Relaxed structures: Pbcn Mo2C(101) on R-3m GaGeTe(0001)

2 cells of Mo2C(101) on 6 of GaGeTe(0001), with [10-1] along [10-10]; the film is strained by +0.6% and −0.1% in the plane and −0.1% along its normal. The learned potential PET-MAD placed the film on the substrate, for up to three pairs of terminations. DFT then relaxed up to 6 Å on each side of the interface, with the rest of the substrate held and the rest of the film rigid, and the same atoms of each slab alone.

The interface (28 C, 24 Ga, 24 Ge, 56 Mo and 24 Te atoms), relaxed in r2SCAN+rVV10:
156
Lattice="0 7.0215 0 -12.1616 0 0 0 0 48" pbc="T T F"
Te -12.154 0.002 7.351
Te -8.1 0.002 7.351
Te -4.046 0.002 7.351
Te -10.127 3.513 7.351
Te -6.073 3.513 7.351
Te -2.019 3.513 7.351
Ga -10.128 1.173 8.607
Ga -6.074 1.173 8.607
Ga -2.021 1.173 8.607
Ga -12.155 4.684 8.607
Ga -8.101 4.684 8.607
Ga -4.047 4.684 8.607
Ge -10.134 1.17 11.03
Ge -6.08 1.17 11.03
Ge -2.026 1.17 11.03
Ge -8.107 4.681 11.03
Ge -4.053 4.681 11.03
Ge 0.001 4.681 11.03
Ge -8.108 2.341 11.843
Ge -4.054 2.341 11.843
Ge 0 2.341 11.843
Ge -10.135 5.851 11.843
Ge -6.081 5.851 11.843
Ge -2.027 5.851 11.843
Ga -8.108 2.341 14.267
Ga -4.054 2.341 14.267
Ga 0 2.341 14.267
Ga -10.135 5.851 14.267
Ga -6.081 5.851 14.267
Ga -2.027 5.851 14.267
Te -8.108 0 15.527
Te -4.054 0 15.527
Te 0 0 15.527
Te -10.135 3.511 15.527
Te -6.081 3.511 15.527
Te -2.027 3.511 15.527
Te -8.108 2.341 19.093
Te -4.054 2.341 19.093
Te 0 2.341 19.093
Te -10.135 5.851 19.093
Te -6.081 5.851 19.093
Te -2.027 5.851 19.093
Ga -8.108 0 20.353
Ga -4.054 0 20.353
Ga 0 0 20.353
Ga -10.135 3.511 20.353
Ga -6.081 3.511 20.353
Ga -2.027 3.511 20.353
Ge -8.108 0 22.777
Ge -4.054 0 22.777
Ge 0 0 22.777
Ge -10.135 3.511 22.777
Ge -6.081 3.511 22.777
Ge -2.027 3.511 22.777
Ge -6.106 1.149 23.48
Ge -8.113 4.685 23.535
Ge -10.147 1.165 23.562
Ge -1.98 1.171 23.648
Ge -12.156 4.674 23.566
Ge -4.054 4.627 23.701
Ga -5.831 1.747 25.789
Ga -3.938 3.317 25.879
Ga -8.213 5.198 25.939
Ga -10.139 1.351 26.009
Ga -0.119 4.897 26.029
Ga -2.083 1.691 26.102
Te -8.056 2.685 26.946
Te -2.33 6.096 26.974
Te -6.07 6.387 27.043
Te -10.287 6.141 27.489
Te -11.836 2.717 27.588
Te -4.391 3.77 28.524
Mo -1.307 0.864 28.794
Mo -7.155 1.051 29.015
Mo -5.966 5.739 29.793
Mo -2.873 5.746 29.803
Mo -12.106 5.979 29.82
C -7.521 4.431 29.922
C -1.273 4.421 29.919
C -2.912 0.849 30
C -8.942 0.927 29.952
Mo -9.01 5.859 29.99
Mo -12.097 2.915 30.377
Mo -6.097 2.918 30.435
Mo -8.874 2.933 30.487
Mo -2.717 2.904 30.476
Mo -4.326 0.645 31.484
Mo -10.357 0.655 31.524
Mo -1.34 0.725 31.544
Mo -7.427 0.646 31.56
C -4.399 2.74 31.78
C -10.514 2.752 31.767
C -5.881 6.237 31.803
C -11.97 6.295 31.809
Mo -10.442 4.849 32.064
Mo -7.424 4.812 32.109
Mo -4.337 4.841 32.063
Mo -1.325 4.822 32.08
Mo -12 2.638 33.241
Mo -5.919 2.629 33.246
Mo -8.986 2.604 33.266
Mo -2.904 2.606 33.273
C -7.421 1.192 33.583
C -1.342 1.189 33.587
C -8.983 4.684 33.563
C -2.869 4.69 33.554
Mo -8.974 6.776 33.835
Mo -2.912 6.782 33.809
Mo -12.013 6.746 33.855
Mo -5.925 6.742 33.853
Mo -10.456 4.532 35.038
Mo -4.375 4.532 35.038
Mo -7.415 4.558 35.007
Mo -1.334 4.558 35.007
C -12.005 3.1 35.308
C -5.924 3.1 35.308
C -10.459 6.613 35.307
C -4.378 6.613 35.307
Mo -7.417 1.64 35.601
Mo -1.336 1.64 35.601
Mo -10.454 1.673 35.569
Mo -4.373 1.673 35.569
Mo -12.016 6.488 36.723
Mo -5.935 6.488 36.723
Mo -9.003 6.445 36.793
Mo -2.922 6.445 36.793
C -7.43 5.04 37.047
C -1.349 5.04 37.047
C -8.949 1.503 37.061
C -2.868 1.503 37.061
Mo -11.996 3.596 37.333
Mo -8.945 3.571 37.307
Mo -5.916 3.596 37.333
Mo -2.864 3.571 37.307
Mo -10.445 1.32 38.56
Mo -7.386 1.319 38.56
Mo -4.364 1.32 38.56
Mo -1.306 1.319 38.56
C -10.475 3.426 38.783
C -4.395 3.426 38.783
Mo -10.475 5.522 38.947
Mo -4.394 5.522 38.947
C -11.973 6.92 38.867
C -5.892 6.92 38.867
Mo -7.369 5.459 39.07
Mo -1.288 5.459 39.07
Mo -6.12 3.187 39.995
Mo -0.04 3.187 39.995
Mo -8.936 3.452 40.129
Mo -2.855 3.452 40.129
Mo -8.961 0.488 40.496
Mo -2.88 0.488 40.496
C -9.021 5.474 40.459
C -2.941 5.474 40.459
C -7.55 1.921 40.673
C -1.469 1.921 40.673

The strained slab of Pbcn Mo2C(101) alone (28 C and 56 Mo atoms), relaxed in r2SCAN+rVV10:
84
Lattice="0 7.0215 0 -12.1616 0 0 0 0 25.6" pbc="T T F"
Mo -7.05 0.919 6.969
Mo -0.97 0.919 6.968
C -7.495 4.342 7.677
C -1.414 4.342 7.677
C -8.925 0.858 7.779
C -2.844 0.859 7.779
Mo -12.108 5.775 7.789
Mo -6.027 5.775 7.789
Mo -8.982 5.768 7.942
Mo -2.901 5.768 7.942
Mo -8.845 2.881 8.382
Mo -6.127 2.904 8.432
Mo -2.764 2.882 8.382
Mo -0.047 2.904 8.432
Mo -10.416 0.652 9.326
Mo -4.335 0.652 9.326
Mo -7.413 0.664 9.456
Mo -1.332 0.664 9.456
C -10.498 2.726 9.683
C -4.417 2.726 9.683
C -11.975 6.223 9.749
C -5.894 6.223 9.749
Mo -10.405 4.826 9.937
Mo -4.324 4.826 9.938
Mo -7.43 4.768 10.022
Mo -1.349 4.768 10.022
Mo -11.993 2.588 11.165
Mo -8.985 2.584 11.173
Mo -5.912 2.588 11.165
Mo -2.905 2.584 11.173
C -7.433 1.165 11.505
C -1.353 1.165 11.505
C -8.979 4.666 11.472
C -2.898 4.666 11.472
Mo -12.014 6.721 11.772
Mo -5.933 6.721 11.772
Mo -9.002 6.755 11.758
Mo -2.921 6.755 11.758
Mo -7.431 4.524 12.928
Mo -1.35 4.524 12.928
Mo -10.472 4.497 12.958
Mo -4.391 4.497 12.958
C -12.021 3.065 13.229
C -5.941 3.065 13.229
C -10.475 6.578 13.227
C -4.395 6.578 13.227
Mo -10.47 1.638 13.489
Mo -7.433 1.605 13.521
Mo -4.389 1.638 13.489
Mo -1.352 1.605 13.521
Mo -12.032 6.453 14.643
Mo -5.951 6.453 14.643
Mo -9.019 6.41 14.714
Mo -2.938 6.41 14.714
C -8.965 1.468 14.981
C -2.884 1.468 14.981
C -7.446 5.005 14.967
C -1.365 5.005 14.967
Mo -8.961 3.537 15.227
Mo -2.88 3.537 15.227
Mo -12.013 3.561 15.254
Mo -5.932 3.561 15.254
Mo -10.461 1.285 16.48
Mo -7.403 1.284 16.481
Mo -4.38 1.285 16.48
Mo -1.322 1.284 16.481
C -10.492 3.392 16.703
C -4.411 3.392 16.703
C -11.989 6.885 16.788
C -5.908 6.885 16.788
Mo -10.491 5.487 16.867
Mo -4.41 5.487 16.867
Mo -7.385 5.424 16.991
Mo -1.304 5.424 16.991
Mo -6.137 3.152 17.915
Mo -0.056 3.152 17.915
Mo -8.952 3.417 18.049
Mo -2.872 3.417 18.049
Mo -8.977 0.453 18.416
Mo -2.897 0.453 18.416
C -9.037 5.44 18.38
C -2.957 5.44 18.38
C -7.566 1.886 18.594
C -1.485 1.886 18.594

The interface (28 C, 24 Ga, 24 Ge, 56 Mo and 24 Te atoms), relaxed in r2SCAN+rVV10:
156
Lattice="0 7.0215 0 -12.1616 0 0 0 0 48" pbc="T T F"
Te -12.154 0.002 7.382
Te -8.1 0.002 7.382
Te -4.046 0.002 7.382
Te -10.127 3.513 7.382
Te -6.073 3.513 7.382
Te -2.019 3.513 7.382
Ga -10.128 1.173 8.639
Ga -6.074 1.173 8.639
Ga -2.021 1.173 8.639
Ga -12.155 4.684 8.639
Ga -8.101 4.684 8.639
Ga -4.047 4.684 8.639
Ge -10.134 1.17 11.062
Ge -6.08 1.17 11.062
Ge -2.026 1.17 11.062
Ge -8.107 4.681 11.062
Ge -4.053 4.681 11.062
Ge 0.001 4.681 11.062
Ge -8.108 2.341 11.874
Ge -4.054 2.341 11.874
Ge 0 2.341 11.874
Ge -10.135 5.851 11.874
Ge -6.081 5.851 11.874
Ge -2.027 5.851 11.874
Ga -8.108 2.341 14.299
Ga -4.054 2.341 14.299
Ga 0 2.341 14.299
Ga -10.135 5.851 14.299
Ga -6.081 5.851 14.299
Ga -2.027 5.851 14.299
Te -8.108 0 15.559
Te -4.054 0 15.559
Te 0 0 15.559
Te -10.135 3.511 15.559
Te -6.081 3.511 15.559
Te -2.027 3.511 15.559
Te -8.108 2.341 19.124
Te -4.054 2.341 19.124
Te 0 2.341 19.124
Te -10.135 5.851 19.124
Te -6.081 5.851 19.124
Te -2.027 5.851 19.124
Ga -8.108 0 20.384
Ga -4.054 0 20.384
Ga 0 0 20.384
Ga -10.135 3.511 20.384
Ga -6.081 3.511 20.384
Ga -2.027 3.511 20.384
Ge -8.108 0 22.809
Ge -4.054 0 22.809
Ge 0 0 22.809
Ge -10.135 3.511 22.809
Ge -6.081 3.511 22.809
Ge -2.027 3.511 22.809
Ge -4.06 4.653 23.53
Ge -10.143 1.156 23.61
Ge -2.006 1.165 23.632
Ge -12.159 4.67 23.605
Ge -8.114 4.681 23.605
Ge -6.067 1.194 23.683
Ga -2.582 1.351 26.036
Ga -4.125 4.77 25.95
Ga -10.221 1.271 26.06
Ga -5.242 1.526 26.075
Ga -0.017 4.526 26.056
Ga -8.101 4.642 26.054
Te -2.026 5.942 27.092
Te -6.115 6.154 27.078
Te -8.16 2.331 27.31
Te -10.188 5.881 27.327
Te -0.16 2.236 27.385
Te -4.261 3.276 28.259
C -7.281 4.043 29.722
Mo -11.704 5.325 29.729
Mo -5.704 5.276 29.679
C -1.133 4.042 29.773
Mo -8.756 5.53 29.838
Mo -2.606 5.523 29.783
C -8.719 0.491 29.878
C -2.651 0.503 29.885
Mo -8.638 2.494 30.13
Mo -2.536 2.502 30.255
Mo -11.826 2.647 30.256
Mo -5.839 2.595 30.417
Mo -7.125 0.39 31.3
Mo -1.008 0.414 31.281
Mo -4.095 0.336 31.382
Mo -10.173 0.358 31.383
C -10.177 2.43 31.561
C -4.096 2.418 31.615
C -11.721 5.92 31.631
C -5.648 5.919 31.59
Mo -10.157 4.493 31.86
Mo -7.179 4.466 31.906
Mo -4.104 4.499 31.911
Mo -1.105 4.458 31.92
Mo -11.736 2.29 33.062
Mo -8.74 2.263 33.131
Mo -5.646 2.257 33.079
Mo -2.634 2.264 33.118
C -7.175 0.826 33.338
C -1.07 0.827 33.323
C -8.707 4.339 33.385
C -2.626 4.348 33.388
Mo -11.759 6.386 33.666
Mo -8.722 6.428 33.656
Mo -5.678 6.377 33.664
Mo -2.649 6.438 33.653
Mo -10.202 4.184 34.849
Mo -7.161 4.21 34.819
Mo -4.121 4.184 34.849
Mo -1.08 4.21 34.819
C -11.751 2.752 35.12
C -5.67 2.752 35.12
C -10.205 6.264 35.118
C -4.124 6.264 35.118
Mo -10.2 1.324 35.38
Mo -7.162 1.292 35.412
Mo -4.119 1.324 35.38
Mo -1.082 1.292 35.412
Mo -11.749 6.133 36.562
Mo -8.724 6.09 36.588
Mo -5.668 6.133 36.562
Mo -2.643 6.09 36.588
C -8.703 1.157 36.833
C -2.623 1.157 36.833
C -7.166 4.689 36.878
C -1.085 4.689 36.878
Mo -8.695 3.227 37.117
Mo -2.614 3.227 37.117
Mo -11.75 3.241 37.151
Mo -5.669 3.241 37.151
Mo -7.197 1.044 38.33
Mo -1.116 1.044 38.33
Mo -10.152 0.993 38.364
Mo -4.071 0.993 38.364
C -10.188 3.078 38.606
C -4.107 3.078 38.606
C -11.739 6.592 38.604
C -5.659 6.592 38.604
Mo -10.194 5.144 38.821
Mo -4.113 5.144 38.821
Mo -7.13 5.102 38.935
Mo -1.05 5.102 38.935
Mo -11.876 2.828 39.831
Mo -5.795 2.828 39.831
Mo -8.588 3.024 39.954
Mo -2.507 3.024 39.954
C -8.739 5.05 40.334
C -2.658 5.05 40.334
Mo -8.773 0.041 40.393
Mo -2.693 0.041 40.393
Mo -11.754 0.231 40.476
Mo -5.673 0.231 40.476
C -7.276 1.517 40.613
C -1.195 1.517 40.613

The strained slab of Pbcn Mo2C(101) alone (28 C and 56 Mo atoms), relaxed in r2SCAN+rVV10:
84
Lattice="0 7.0215 0 -12.1616 0 0 0 0 24" pbc="T T F"
C -7.292 3.97 6.449
C -1.211 3.97 6.449
Mo -11.721 5.2 6.643
Mo -5.64 5.2 6.643
C -8.727 0.483 6.734
C -2.646 0.483 6.734
Mo -8.707 5.486 6.778
Mo -2.626 5.486 6.778
Mo -8.598 2.461 7.127
Mo -2.517 2.461 7.127
Mo -11.903 2.644 7.289
Mo -5.823 2.644 7.289
Mo -10.188 0.351 8.238
Mo -7.098 0.373 8.188
Mo -4.107 0.351 8.238
Mo -1.017 0.373 8.188
C -10.18 2.416 8.482
C -4.099 2.416 8.482
C -11.724 5.9 8.5
C -5.643 5.9 8.5
Mo -7.184 4.435 8.75
Mo -1.103 4.435 8.75
Mo -10.138 4.494 8.769
Mo -4.057 4.494 8.769
Mo -11.715 2.246 9.958
Mo -8.695 2.249 9.973
Mo -5.634 2.246 9.958
Mo -2.614 2.249 9.973
C -7.144 0.803 10.219
C -1.063 0.803 10.219
C -8.681 4.324 10.278
C -2.601 4.324 10.278
Mo -11.744 6.35 10.546
Mo -5.663 6.35 10.546
Mo -8.699 6.411 10.552
Mo -2.618 6.411 10.552
Mo -10.183 4.166 11.734
Mo -7.142 4.192 11.704
Mo -4.102 4.166 11.734
Mo -1.061 4.192 11.704
C -11.732 2.733 12.005
C -5.651 2.733 12.005
C -10.186 6.246 12.003
C -4.105 6.246 12.003
Mo -10.181 1.306 12.265
Mo -7.144 1.274 12.297
Mo -4.1 1.306 12.265
Mo -1.063 1.274 12.297
Mo -11.73 6.115 13.447
Mo -5.649 6.115 13.447
Mo -8.705 6.072 13.473
Mo -2.624 6.072 13.473
C -8.684 1.139 13.718
C -2.604 1.139 13.718
C -7.147 4.671 13.763
C -1.066 4.671 13.763
Mo -11.731 3.223 14.035
Mo -8.676 3.209 14.002
Mo -5.651 3.223 14.035
Mo -2.595 3.209 14.002
Mo -10.133 0.975 15.249
Mo -7.178 1.026 15.215
Mo -4.052 0.975 15.249
Mo -1.097 1.026 15.215
C -10.169 3.06 15.491
C -4.088 3.06 15.491
C -11.72 6.574 15.489
C -5.64 6.574 15.489
Mo -10.175 5.126 15.706
Mo -4.094 5.126 15.706
Mo -7.111 5.084 15.819
Mo -1.031 5.084 15.819
Mo -11.857 2.81 16.716
Mo -5.776 2.81 16.716
Mo -8.569 3.006 16.839
Mo -2.488 3.006 16.839
C -8.72 5.032 17.219
C -2.639 5.032 17.219
Mo -8.755 0.023 17.278
Mo -2.674 0.023 17.278
Mo -11.735 0.213 17.361
Mo -5.654 0.213 17.361
C -7.257 1.499 17.498
C -1.176 1.499 17.498

The interface (28 C, 24 Ga, 24 Ge, 56 Mo and 24 Te atoms), relaxed in r2SCAN+rVV10:
156
Lattice="0 7.0215 0 -12.1616 0 0 0 0 48" pbc="T T F"
Te -12.154 0.002 7.115
Te -8.1 0.002 7.115
Te -4.046 0.002 7.115
Te -10.127 3.513 7.115
Te -6.073 3.513 7.115
Te -2.019 3.513 7.115
Ga -10.128 1.173 8.372
Ga -6.074 1.173 8.372
Ga -2.021 1.173 8.372
Ga -12.155 4.684 8.372
Ga -8.101 4.684 8.372
Ga -4.047 4.684 8.372
Ge -10.134 1.17 10.795
Ge -6.08 1.17 10.795
Ge -2.026 1.17 10.795
Ge -8.107 4.681 10.795
Ge -4.053 4.681 10.795
Ge 0.001 4.681 10.795
Ge -8.108 2.341 11.607
Ge -4.054 2.341 11.607
Ge 0 2.341 11.607
Ge -10.135 5.851 11.607
Ge -6.081 5.851 11.607
Ge -2.027 5.851 11.607
Ga -8.108 2.341 14.031
Ga -4.054 2.341 14.031
Ga 0 2.341 14.031
Ga -10.135 5.851 14.031
Ga -6.081 5.851 14.031
Ga -2.027 5.851 14.031
Te -8.108 0 15.291
Te -4.054 0 15.291
Te 0 0 15.291
Te -10.135 3.511 15.291
Te -6.081 3.511 15.291
Te -2.027 3.511 15.291
Te -8.108 2.341 18.857
Te -4.054 2.341 18.857
Te 0 2.341 18.857
Te -10.135 5.851 18.857
Te -6.081 5.851 18.857
Te -2.027 5.851 18.857
Ga -8.108 0 20.117
Ga -4.054 0 20.117
Ga 0 0 20.117
Ga -10.135 3.511 20.117
Ga -6.081 3.511 20.117
Ga -2.027 3.511 20.117
Ge -8.108 0 22.542
Ge -4.054 0 22.542
Ge 0 0 22.542
Ge -10.135 3.511 22.542
Ge -6.081 3.511 22.542
Ge -2.027 3.511 22.542
Ge -10.137 1.152 23.31
Ge -12.152 4.668 23.337
Ge -8.103 4.682 23.321
Ge -4.073 4.663 23.341
Ge -6.07 1.17 23.354
Ge -2.037 1.178 23.368
Ga -10.131 1.078 25.727
Ga -8.081 4.767 25.744
Ga -6.026 1.175 25.818
Ga -2.117 1.306 25.846
Ga -12.079 4.568 25.773
Ga -4.204 4.653 25.792
Te -2.042 5.829 26.785
Te -8.168 2.378 26.904
Te -12.066 2.258 27.093
Te -10.116 5.817 27.1
Te -6.13 5.928 27.166
Te -4.12 2.478 27.374
C -7.009 4.03 29.372
C -0.942 4.087 29.377
C -8.506 0.573 29.479
C -2.416 0.617 29.492
Mo -8.384 5.59 29.475
Mo -2.295 5.627 29.531
Mo -8.498 2.583 29.683
Mo -2.422 2.622 29.757
Mo -11.68 2.766 29.818
Mo -5.591 2.738 29.867
Mo -6.847 0.574 30.858
Mo -0.757 0.598 30.868
Mo -9.95 0.522 30.971
Mo -3.872 0.498 30.994
C -9.99 2.646 31.077
C -3.904 2.624 31.136
C -11.474 6.134 31.112
C -5.404 6.128 31.119
Mo -9.954 4.723 31.388
Mo -6.878 4.694 31.408
Mo -3.913 4.716 31.436
Mo -0.784 4.705 31.408
Mo -8.506 2.438 32.629
Mo -11.469 2.459 32.611
Mo -5.407 2.458 32.607
Mo -2.395 2.452 32.636
C -6.944 1.019 32.877
C -0.844 1.02 32.884
C -8.459 4.535 32.867
C -2.373 4.542 32.873
Mo -11.528 6.577 33.217
Mo -8.494 6.615 33.177
Mo -5.466 6.571 33.238
Mo -2.412 6.616 33.167
Mo -6.92 4.395 34.344
Mo -0.838 4.386 34.343
Mo -9.942 4.364 34.373
Mo -3.866 4.371 34.371
C -11.501 2.937 34.657
C -5.421 2.937 34.657
C -9.956 6.449 34.655
C -3.875 6.449 34.655
Mo -9.95 1.509 34.917
Mo -6.913 1.477 34.949
Mo -3.869 1.509 34.917
Mo -0.832 1.477 34.949
Mo -11.501 6.31 36.09
Mo -8.464 6.285 36.119
Mo -5.42 6.31 36.09
Mo -2.383 6.285 36.119
C -8.453 1.352 36.383
C -2.372 1.352 36.383
C -6.916 4.846 36.364
C -0.835 4.846 36.364
Mo -11.496 3.417 36.708
Mo -8.477 3.429 36.683
Mo -5.416 3.417 36.708
Mo -2.396 3.429 36.683
Mo -6.91 1.236 37.841
Mo -0.829 1.236 37.841
Mo -9.87 1.195 37.925
Mo -3.789 1.195 37.925
C -11.451 6.794 38.105
C -5.37 6.794 38.105
C -9.977 3.289 38.199
C -3.896 3.289 38.199
Mo -6.933 5.36 38.388
Mo -0.853 5.36 38.388
Mo -9.873 5.368 38.466
Mo -3.792 5.368 38.466
Mo -11.638 3.118 39.498
Mo -8.34 3.144 39.491
Mo -5.557 3.118 39.498
Mo -2.259 3.144 39.491
Mo -8.486 0.246 39.957
Mo -2.405 0.246 39.957
C -8.488 5.163 40.047
C -2.408 5.163 40.047
Mo -11.591 0.211 40.062
Mo -5.511 0.211 40.062
C -6.947 1.657 40.076
C -0.866 1.657 40.076
Mo -6.653 5.072 40.875
Mo -0.572 5.072 40.875

The strained slab of Pbcn Mo2C(101) alone (28 C and 56 Mo atoms), relaxed in r2SCAN+rVV10:
84
Lattice="0 7.0215 0 -12.1616 0 0 0 0 25.6" pbc="T T F"
C -7.114 4.018 6.974
C -1.033 4.018 6.975
C -8.546 0.577 7.202
C -2.465 0.577 7.202
Mo -8.432 5.561 7.254
Mo -2.351 5.561 7.254
Mo -8.511 2.581 7.548
Mo -2.43 2.581 7.548
Mo -11.712 2.801 7.648
Mo -5.631 2.801 7.648
Mo -6.89 0.57 8.603
Mo -0.809 0.57 8.603
Mo -10.022 0.506 8.668
Mo -3.941 0.506 8.668
C -11.534 6.117 8.835
C -5.453 6.117 8.835
C -10.021 2.614 8.88
C -3.941 2.614 8.88
Mo -10.028 4.708 9.122
Mo -6.944 4.694 9.054
Mo -3.947 4.708 9.122
Mo -0.864 4.694 9.054
Mo -11.509 2.419 10.341
Mo -8.514 2.442 10.347
Mo -5.428 2.419 10.341
Mo -2.433 2.442 10.347
C -6.975 0.997 10.614
C -0.894 0.997 10.614
C -8.493 4.529 10.592
C -2.413 4.529 10.592
Mo -11.581 6.552 10.948
Mo -8.527 6.59 10.907
Mo -5.5 6.552 10.948
Mo -2.447 6.59 10.907
Mo -9.987 4.354 12.096
Mo -6.952 4.378 12.062
Mo -3.907 4.354 12.096
Mo -0.872 4.378 12.062
C -11.54 2.918 12.38
C -5.459 2.918 12.38
C -9.994 6.431 12.379
C -3.913 6.431 12.379
Mo -9.988 1.491 12.641
Mo -3.907 1.491 12.641
Mo -6.951 1.458 12.673
Mo -0.87 1.458 12.673
Mo -11.539 6.291 13.813
Mo -8.502 6.266 13.843
Mo -5.458 6.291 13.813
Mo -2.421 6.266 13.843
C -8.491 1.333 14.107
C -2.41 1.333 14.107
C -6.954 4.828 14.088
C -0.873 4.828 14.088
Mo -11.535 3.398 14.431
Mo -8.515 3.41 14.407
Mo -5.454 3.398 14.431
Mo -2.434 3.41 14.407
Mo -9.908 1.176 15.648
Mo -6.948 1.218 15.564
Mo -3.827 1.176 15.648
Mo -0.867 1.218 15.564
C -11.489 6.776 15.829
C -5.408 6.776 15.829
C -10.015 3.27 15.922
C -3.935 3.27 15.922
Mo -6.971 5.342 16.112
Mo -0.891 5.342 16.112
Mo -9.911 5.349 16.19
Mo -3.83 5.349 16.19
Mo -11.676 3.099 17.222
Mo -8.378 3.125 17.214
Mo -5.595 3.099 17.222
Mo -2.297 3.125 17.214
Mo -8.524 0.227 17.681
Mo -2.444 0.227 17.681
Mo -11.63 0.192 17.785
Mo -5.549 0.192 17.785
C -6.985 1.639 17.799
C -0.904 1.639 17.799
C -8.527 5.144 17.771
C -2.446 5.144 17.771
Mo -6.691 5.054 18.598
Mo -0.61 5.054 18.598
